Relaxed structures from a DFT study of SiCl4 adsorbed on Co/Si-terminated CoSi(100)

They can include metastable forms and reference structures, such as a clean host or a free molecule. Learned potentials proposed many of the starting structures, and made any amorphous part.

A slab (Cl4Co48Si49), relaxed in rev-vdW-DF2 with the first 48 atoms held:
101
Lattice="12.4992 0 0 -3.1248 9.3744 0 0 0 25" pbc="T T F"
Co 0 2.219 6
Co 6.25 2.219 6
Co 3.125 5.344 6
Co 9.374 5.344 6
Co 0 8.469 6
Co 6.25 8.469 6
Si 0.983 0 6.055
Si 7.232 0 6.055
Si 4.107 3.125 6.055
Si 10.357 3.125 6.055
Si 0.983 6.25 6.055
Si 7.232 6.25 6.055
Si 4.687 0.58 6.874
Si 10.937 0.58 6.874
Co 2.468 1.562 6.929
Co 8.718 1.562 6.929
Si 1.562 3.704 6.874
Si 7.812 3.704 6.874
Co -0.657 4.687 6.929
Co 5.593 4.687 6.929
Si -1.562 6.829 6.874
Si 4.687 6.829 6.874
Co 2.468 7.812 6.929
Co 8.718 7.812 6.929
Co 4.687 2.468 8.21
Co 10.937 2.468 8.21
Co 1.562 5.593 8.21
Co 7.812 5.593 8.21
Co -1.562 8.718 8.21
Co 4.687 8.718 8.21
Si 0.58 1.562 8.264
Si 6.829 1.562 8.264
Si 3.704 4.687 8.264
Si 9.954 4.687 8.264
Si 0.58 7.812 8.264
Si 6.829 7.812 8.264
Co 5.344 0 9.139
Co 11.594 0 9.139
Si 3.125 0.983 9.084
Si 9.374 0.983 9.084
Co 2.219 3.125 9.139
Co 8.469 3.125 9.139
Si 0 4.107 9.084
Si 6.25 4.107 9.084
Co -0.906 6.25 9.139
Co 5.344 6.25 9.139
Si 3.125 7.232 9.084
Si 9.374 7.232 9.084
Co 0.015 2.217 10.428
Co 6.267 2.215 10.422
Co 3.136 5.337 10.427
Co 9.385 5.342 10.426
Co 0.014 8.475 10.428
Co 6.262 8.465 10.427
Si 0.984 0.003 10.494
Si 4.112 3.124 10.485
Si 10.357 3.122 10.488
Si 0.983 6.248 10.488
Si 7.233 6.248 10.494
Si 4.111 9.371 10.493
Si 4.708 0.569 11.294
Si 10.943 0.568 11.306
Co 8.737 1.536 11.313
Co 2.48 1.556 11.334
Si 1.576 3.693 11.324
Si 7.819 3.694 11.305
Co -0.646 4.667 11.3
Co 5.612 4.659 11.308
Si -1.559 6.823 11.305
Si 4.694 6.816 11.303
Co 2.485 7.78 11.311
Co 8.734 7.788 11.316
Co 4.744 2.484 12.597
Co 10.982 2.492 12.606
Co 1.601 5.606 12.606
Co 7.855 5.613 12.613
Co -1.518 8.738 12.61
Co 4.733 8.733 12.611
Si 0.602 1.541 12.832
Si 6.865 1.543 12.845
Si 3.724 4.652 12.816
Si 9.979 4.676 12.838
Si 0.613 7.785 12.845
Si 6.856 7.789 12.847
Si 3.245 0.913 13.44
Co 8.464 3.074 13.409
Si 0.065 4.082 13.444
Co -0.917 6.202 13.415
Co 5.327 6.188 13.408
Co 2.225 9.317 13.398
Co 8.459 9.324 13.418
Si 9.47 0.948 13.478
Co 2.22 3.035 13.505
Si 6.345 4.068 13.475
Si 3.22 7.184 13.473
Si 9.469 7.199 13.484
Cl 2.527 3.399 15.862
Cl -0.339 1.803 16.536
Cl 2.557 0.181 16.797
Si 1.616 1.962 17.059
Cl 1.803 2.589 18.984

A slab (Cl4Co48Si49), relaxed in rev-vdW-DF2 with the first 48 atoms held:
101
Lattice="12.4992 0 0 -3.1248 9.3744 0 0 0 25" pbc="T T F"
Co 0 2.219 6
Co 6.25 2.219 6
Co 3.125 5.344 6
Co 9.374 5.344 6
Co 0 8.469 6
Co 6.25 8.469 6
Si 0.983 0 6.055
Si 7.232 0 6.055
Si 4.107 3.125 6.055
Si 10.357 3.125 6.055
Si 0.983 6.25 6.055
Si 7.232 6.25 6.055
Si 4.687 0.58 6.874
Si 10.937 0.58 6.874
Co 2.468 1.562 6.929
Co 8.718 1.562 6.929
Si 1.562 3.704 6.874
Si 7.812 3.704 6.874
Co -0.657 4.687 6.929
Co 5.593 4.687 6.929
Si -1.562 6.829 6.874
Si 4.687 6.829 6.874
Co 2.468 7.812 6.929
Co 8.718 7.812 6.929
Co 4.687 2.468 8.21
Co 10.937 2.468 8.21
Co 1.562 5.593 8.21
Co 7.812 5.593 8.21
Co -1.562 8.718 8.21
Co 4.687 8.718 8.21
Si 0.58 1.562 8.264
Si 6.829 1.562 8.264
Si 3.704 4.687 8.264
Si 9.954 4.687 8.264
Si 0.58 7.812 8.264
Si 6.829 7.812 8.264
Co 5.344 0 9.139
Co 11.594 0 9.139
Si 3.125 0.983 9.084
Si 9.374 0.983 9.084
Co 2.219 3.125 9.139
Co 8.469 3.125 9.139
Si 0 4.107 9.084
Si 6.25 4.107 9.084
Co -0.906 6.25 9.139
Co 5.344 6.25 9.139
Si 3.125 7.232 9.084
Si 9.374 7.232 9.084
Co 0.017 2.215 10.422
Co 6.264 2.217 10.428
Co 3.135 5.342 10.426
Co 9.386 5.337 10.427
Co 0.013 8.465 10.427
Co 6.264 8.475 10.428
Si 7.234 0.003 10.494
Si 4.107 3.122 10.488
Si 10.362 3.124 10.485
Si 0.983 6.248 10.494
Si 7.233 6.248 10.488
Si -2.138 9.371 10.493
Si 4.694 0.568 11.306
Si 10.958 0.569 11.294
Co 2.487 1.536 11.313
Co 8.73 1.556 11.334
Si 1.57 3.694 11.305
Si 7.826 3.692 11.324
Co -0.637 4.659 11.308
Co 5.604 4.667 11.3
Si -1.556 6.815 11.303
Si 4.691 6.823 11.305
Co 2.484 7.788 11.316
Co 8.734 7.78 11.311
Co 4.732 2.492 12.605
Co 10.994 2.484 12.598
Co 1.606 5.613 12.613
Co 7.85 5.606 12.606
Co -1.516 8.733 12.611
Co 4.732 8.738 12.61
Si 0.615 1.543 12.845
Si 6.851 1.541 12.831
Si 3.729 4.676 12.838
Si 9.974 4.651 12.817
Si 0.606 7.789 12.847
Si 6.862 7.785 12.844
Si 9.494 0.912 13.439
Co 2.215 3.074 13.409
Si 6.314 4.081 13.444
Co -0.922 6.188 13.408
Co 5.333 6.202 13.415
Co 2.209 9.324 13.419
Co 8.475 9.316 13.397
Si 3.22 0.948 13.478
Co 8.47 3.034 13.505
Si 0.096 4.068 13.475
Si 3.22 7.199 13.484
Si 9.469 7.184 13.473
Cl 8.769 3.391 15.865
Cl 5.922 1.758 16.526
Cl 8.836 0.172 16.795
Si 7.873 1.941 17.056
Cl 8.045 2.567 18.983

A slab (Cl4Co48Si49), relaxed in rev-vdW-DF2 with the first 48 atoms held:
101
Lattice="12.4992 0 0 -3.1248 9.3744 0 0 0 25" pbc="T T F"
Co 0 2.219 6
Co 6.25 2.219 6
Co 3.125 5.344 6
Co 9.374 5.344 6
Co 0 8.469 6
Co 6.25 8.469 6
Si 0.983 0 6.055
Si 7.232 0 6.055
Si 4.107 3.125 6.055
Si 10.357 3.125 6.055
Si 0.983 6.25 6.055
Si 7.232 6.25 6.055
Si 4.687 0.58 6.874
Si 10.937 0.58 6.874
Co 2.468 1.562 6.929
Co 8.718 1.562 6.929
Si 1.562 3.704 6.874
Si 7.812 3.704 6.874
Co -0.657 4.687 6.929
Co 5.593 4.687 6.929
Si -1.562 6.829 6.874
Si 4.687 6.829 6.874
Co 2.468 7.812 6.929
Co 8.718 7.812 6.929
Co 4.687 2.468 8.21
Co 10.937 2.468 8.21
Co 1.562 5.593 8.21
Co 7.812 5.593 8.21
Co -1.562 8.718 8.21
Co 4.687 8.718 8.21
Si 0.58 1.562 8.264
Si 6.829 1.562 8.264
Si 3.704 4.687 8.264
Si 9.954 4.687 8.264
Si 0.58 7.812 8.264
Si 6.829 7.812 8.264
Co 5.344 0 9.139
Co 11.594 0 9.139
Si 3.125 0.983 9.084
Si 9.374 0.983 9.084
Co 2.219 3.125 9.139
Co 8.469 3.125 9.139
Si 0 4.107 9.084
Si 6.25 4.107 9.084
Co -0.906 6.25 9.139
Co 5.344 6.25 9.139
Si 3.125 7.232 9.084
Si 9.374 7.232 9.084
Co 0.017 2.215 10.422
Co 6.264 2.216 10.428
Co 3.135 5.343 10.426
Co 9.386 5.337 10.427
Co 0.013 8.465 10.427
Co 6.264 8.475 10.428
Si 7.234 0.002 10.494
Si 4.107 3.123 10.488
Si 10.362 3.124 10.485
Si 0.983 6.248 10.494
Si 7.233 6.247 10.488
Si -2.138 9.37 10.493
Si 4.694 0.568 11.306
Si 10.958 0.569 11.294
Co 2.487 1.536 11.313
Co 8.73 1.556 11.333
Si 1.57 3.694 11.305
Si 7.826 3.692 11.324
Co -0.637 4.659 11.308
Co 5.604 4.667 11.3
Si -1.556 6.815 11.303
Si 4.691 6.823 11.305
Co 2.484 7.788 11.316
Co 8.734 7.78 11.311
Co 4.732 2.492 12.605
Co 10.993 2.484 12.598
Co 1.606 5.613 12.613
Co 7.85 5.606 12.606
Co -1.516 8.732 12.61
Co 4.731 8.738 12.61
Si 0.615 1.543 12.845
Si 6.851 1.541 12.828
Si 3.729 4.676 12.838
Si 9.973 4.651 12.818
Si 0.606 7.789 12.847
Si 6.862 7.784 12.844
Si 9.495 0.912 13.438
Co 2.215 3.074 13.409
Si 6.313 4.081 13.444
Co -0.922 6.188 13.408
Co 5.333 6.202 13.415
Co 2.209 9.324 13.42
Co 8.475 9.316 13.397
Si 3.22 0.948 13.478
Co 8.469 3.034 13.505
Si 0.096 4.068 13.476
Si 3.22 7.199 13.484
Si 9.469 7.184 13.473
Cl 8.758 3.387 15.867
Cl 5.943 1.69 16.513
Cl 8.89 0.17 16.798
Si 7.886 1.917 17.053
Cl 8.033 2.547 18.981

A slab (Cl4Co48Si49), relaxed in rev-vdW-DF2 with the first 48 atoms held:
101
Lattice="12.4992 0 0 -3.1248 9.3744 0 0 0 25" pbc="T T F"
Co 0 2.219 6
Co 6.25 2.219 6
Co 3.125 5.344 6
Co 9.374 5.344 6
Co 0 8.469 6
Co 6.25 8.469 6
Si 0.983 0 6.055
Si 7.232 0 6.055
Si 4.107 3.125 6.055
Si 10.357 3.125 6.055
Si 0.983 6.25 6.055
Si 7.232 6.25 6.055
Si 4.687 0.58 6.874
Si 10.937 0.58 6.874
Co 2.468 1.562 6.929
Co 8.718 1.562 6.929
Si 1.562 3.704 6.874
Si 7.812 3.704 6.874
Co -0.657 4.687 6.929
Co 5.593 4.687 6.929
Si -1.562 6.829 6.874
Si 4.687 6.829 6.874
Co 2.468 7.812 6.929
Co 8.718 7.812 6.929
Co 4.687 2.468 8.21
Co 10.937 2.468 8.21
Co 1.562 5.593 8.21
Co 7.812 5.593 8.21
Co -1.562 8.718 8.21
Co 4.687 8.718 8.21
Si 0.58 1.562 8.264
Si 6.829 1.562 8.264
Si 3.704 4.687 8.264
Si 9.954 4.687 8.264
Si 0.58 7.812 8.264
Si 6.829 7.812 8.264
Co 5.344 0 9.139
Co 11.594 0 9.139
Si 3.125 0.983 9.084
Si 9.374 0.983 9.084
Co 2.219 3.125 9.139
Co 8.469 3.125 9.139
Si 0 4.107 9.084
Si 6.25 4.107 9.084
Co -0.906 6.25 9.139
Co 5.344 6.25 9.139
Si 3.125 7.232 9.084
Si 9.374 7.232 9.084
Co 0.011 2.212 10.427
Co 6.26 2.217 10.426
Co 3.138 5.34 10.427
Co 9.389 5.35 10.428
Co 0.017 8.464 10.422
Co 6.264 8.466 10.428
Si 0.988 -0.001 10.485
Si 4.108 3.123 10.494
Si 10.358 3.123 10.488
Si 0.986 6.246 10.493
Si 7.234 6.252 10.494
Si 4.107 9.372 10.488
Si 4.694 0.57 11.305
Si 10.95 0.568 11.324
Co 2.487 1.534 11.308
Co 8.729 1.542 11.3
Si 1.569 3.691 11.303
Si 7.816 3.698 11.305
Co -0.64 4.655 11.311
Co 5.609 4.663 11.316
Si -1.541 6.818 11.294
Si 4.694 6.817 11.306
Co 2.487 7.785 11.313
Co 8.73 7.806 11.334
Co 4.731 2.488 12.613
Co 10.975 2.481 12.606
Co 1.608 5.608 12.611
Co 7.856 5.613 12.61
Co -1.506 8.733 12.598
Co 4.732 8.741 12.605
Si 0.599 1.526 12.818
Si 6.854 1.551 12.838
Si 3.731 4.664 12.847
Si 9.987 4.66 12.845
Si 0.615 7.793 12.845
Si 6.851 7.79 12.83
Si 9.439 0.956 13.444
Co 2.203 3.063 13.408
Co 8.458 3.077 13.415
Co -0.899 6.192 13.397
Co 5.334 6.199 13.419
Si 9.494 7.162 13.439
Co 2.215 9.323 13.409
Si 3.22 0.943 13.475
Si 0.095 4.059 13.473
Si 6.344 4.074 13.484
Si 3.22 7.197 13.478
Co 8.469 9.284 13.505
Cl 11.891 0.265 15.866
Cl 5.916 8.008 16.523
Cl 8.828 6.42 16.794
Si 7.866 8.189 17.055
Cl 8.036 8.815 18.982

A slab (Cl4Co48Si49), relaxed in rev-vdW-DF2 with the first 48 atoms held:
101
Lattice="12.4992 0 0 -3.1248 9.3744 0 0 0 25" pbc="T T F"
Co 0 2.219 6
Co 6.25 2.219 6
Co 3.125 5.344 6
Co 9.374 5.344 6
Co 0 8.469 6
Co 6.25 8.469 6
Si 0.983 0 6.055
Si 7.232 0 6.055
Si 4.107 3.125 6.055
Si 10.357 3.125 6.055
Si 0.983 6.25 6.055
Si 7.232 6.25 6.055
Si 4.687 0.58 6.874
Si 10.937 0.58 6.874
Co 2.468 1.562 6.929
Co 8.718 1.562 6.929
Si 1.562 3.704 6.874
Si 7.812 3.704 6.874
Co -0.657 4.687 6.929
Co 5.593 4.687 6.929
Si -1.562 6.829 6.874
Si 4.687 6.829 6.874
Co 2.468 7.812 6.929
Co 8.718 7.812 6.929
Co 4.687 2.468 8.21
Co 10.937 2.468 8.21
Co 1.562 5.593 8.21
Co 7.812 5.593 8.21
Co -1.562 8.718 8.21
Co 4.687 8.718 8.21
Si 0.58 1.562 8.264
Si 6.829 1.562 8.264
Si 3.704 4.687 8.264
Si 9.954 4.687 8.264
Si 0.58 7.812 8.264
Si 6.829 7.812 8.264
Co 5.344 0 9.139
Co 11.594 0 9.139
Si 3.125 0.983 9.084
Si 9.374 0.983 9.084
Co 2.219 3.125 9.139
Co 8.469 3.125 9.139
Si 0 4.107 9.084
Si 6.25 4.107 9.084
Co -0.906 6.25 9.139
Co 5.344 6.25 9.139
Si 3.125 7.232 9.084
Si 9.374 7.232 9.084
Co 0.016 2.216 10.428
Co 6.266 2.214 10.423
Co 3.138 5.337 10.425
Co 9.385 5.342 10.426
Co 0.013 8.475 10.429
Co 6.262 8.465 10.427
Si 0.984 0.003 10.498
Si 4.112 3.123 10.486
Si 10.357 3.121 10.488
Si 7.233 6.248 10.494
Si 0.984 6.25 10.483
Si 4.111 9.371 10.493
Si 4.706 0.57 11.298
Si 10.944 0.567 11.306
Co 8.737 1.535 11.314
Co 2.479 1.556 11.339
Si 1.579 3.692 11.319
Si 7.82 3.693 11.305
Co -0.647 4.667 11.297
Co 5.614 4.659 11.307
Si -1.559 6.824 11.305
Si 4.694 6.817 11.303
Co 2.485 7.783 11.308
Co 8.734 7.787 11.315
Co 4.74 2.486 12.602
Co 10.983 2.49 12.605
Co 1.601 5.61 12.594
Co 7.855 5.612 12.613
Co -1.518 8.738 12.617
Co 4.732 8.733 12.611
Si 0.604 1.54 12.845
Si 6.862 1.542 12.846
Si 3.721 4.657 12.806
Si 9.979 4.673 12.841
Si 0.614 7.784 12.839
Si 6.854 7.788 12.844
Co 8.464 3.072 13.41
Si 0.07 4.076 13.428
Co -0.914 6.198 13.412
Co 5.326 6.188 13.408
Co 2.221 9.317 13.403
Co 8.458 9.322 13.416
Si 3.241 0.914 13.451
Si 9.471 0.946 13.48
Co 2.216 3.049 13.506
Si 6.345 4.067 13.475
Si 3.217 7.186 13.473
Si 9.468 7.195 13.482
Cl 2.697 3.24 15.882
Cl -0.518 2.947 16.739
Cl 0.9 5.968 16.664
Si 1.182 4.001 17.085
Cl 1.786 3.773 19.013

A slab (Cl4Co48Si49), relaxed in rev-vdW-DF2 with the first 48 atoms held:
101
Lattice="12.4992 0 0 -3.1248 9.3744 0 0 0 25" pbc="T T F"
Co 0 2.219 6
Co 6.25 2.219 6
Co 3.125 5.344 6
Co 9.374 5.344 6
Co 0 8.469 6
Co 6.25 8.469 6
Si 0.983 0 6.055
Si 7.232 0 6.055
Si 4.107 3.125 6.055
Si 10.357 3.125 6.055
Si 0.983 6.25 6.055
Si 7.232 6.25 6.055
Si 4.687 0.58 6.874
Si 10.937 0.58 6.874
Co 2.468 1.562 6.929
Co 8.718 1.562 6.929
Si 1.562 3.704 6.874
Si 7.812 3.704 6.874
Co -0.657 4.687 6.929
Co 5.593 4.687 6.929
Si -1.562 6.829 6.874
Si 4.687 6.829 6.874
Co 2.468 7.812 6.929
Co 8.718 7.812 6.929
Co 4.687 2.468 8.21
Co 10.937 2.468 8.21
Co 1.562 5.593 8.21
Co 7.812 5.593 8.21
Co -1.562 8.718 8.21
Co 4.687 8.718 8.21
Si 0.58 1.562 8.264
Si 6.829 1.562 8.264
Si 3.704 4.687 8.264
Si 9.954 4.687 8.264
Si 0.58 7.812 8.264
Si 6.829 7.812 8.264
Co 5.344 0 9.139
Co 11.594 0 9.139
Si 3.125 0.983 9.084
Si 9.374 0.983 9.084
Co 2.219 3.125 9.139
Co 8.469 3.125 9.139
Si 0 4.107 9.084
Si 6.25 4.107 9.084
Co -0.906 6.25 9.139
Co 5.344 6.25 9.139
Si 3.125 7.232 9.084
Si 9.374 7.232 9.084
Co 0.01 2.227 10.431
Co 6.262 2.216 10.411
Co 3.153 5.344 10.419
Co 9.388 5.338 10.425
Co 0.019 8.472 10.422
Co 6.267 8.46 10.42
Si 0.983 0.004 10.479
Si 7.233 0.006 10.499
Si 4.115 3.118 10.486
Si 10.354 3.13 10.505
Si 7.237 6.24 10.496
Si 0.994 6.253 10.48
Si 4.708 0.569 11.325
Si 10.941 0.566 11.302
Co 2.479 1.547 11.3
Co 8.721 1.527 11.322
Si 1.578 3.697 11.296
Si 7.819 3.681 11.305
Co -0.649 4.688 11.342
Co 5.611 4.654 11.306
Si -1.553 6.817 11.316
Si 4.703 6.82 11.296
Co 2.478 7.825 11.337
Co 8.739 7.783 11.306
Co 4.716 2.434 12.605
Co 10.974 2.481 12.617
Co 1.629 5.607 12.577
Co 7.871 5.602 12.619
Co 4.728 8.725 12.604
Co -1.515 8.754 12.587
Si 0.605 7.79 12.748
Si 0.605 1.549 12.844
Si 3.745 4.651 12.844
Si 6.857 7.79 12.843
Si 9.998 4.668 12.901
Si 6.819 1.486 13.008
Co 2.21 3.083 13.417
Co 8.454 3.053 13.396
Si 6.334 4.042 13.442
Co 5.351 6.186 13.396
Si 9.475 7.201 13.448
Co 8.473 9.311 13.408
Si 9.479 0.917 13.463
Si 3.148 0.958 13.473
Si 0.104 4.063 13.461
Co -0.863 6.195 13.495
Si 3.234 7.133 13.468
Co 2.142 9.198 13.745
Cl 6.472 1.003 15.397
Si 1.27 8.32 15.65
Cl -0.313 6.734 15.665
Cl 3.359 0.33 16.825
Cl 2.6 7.36 16.935
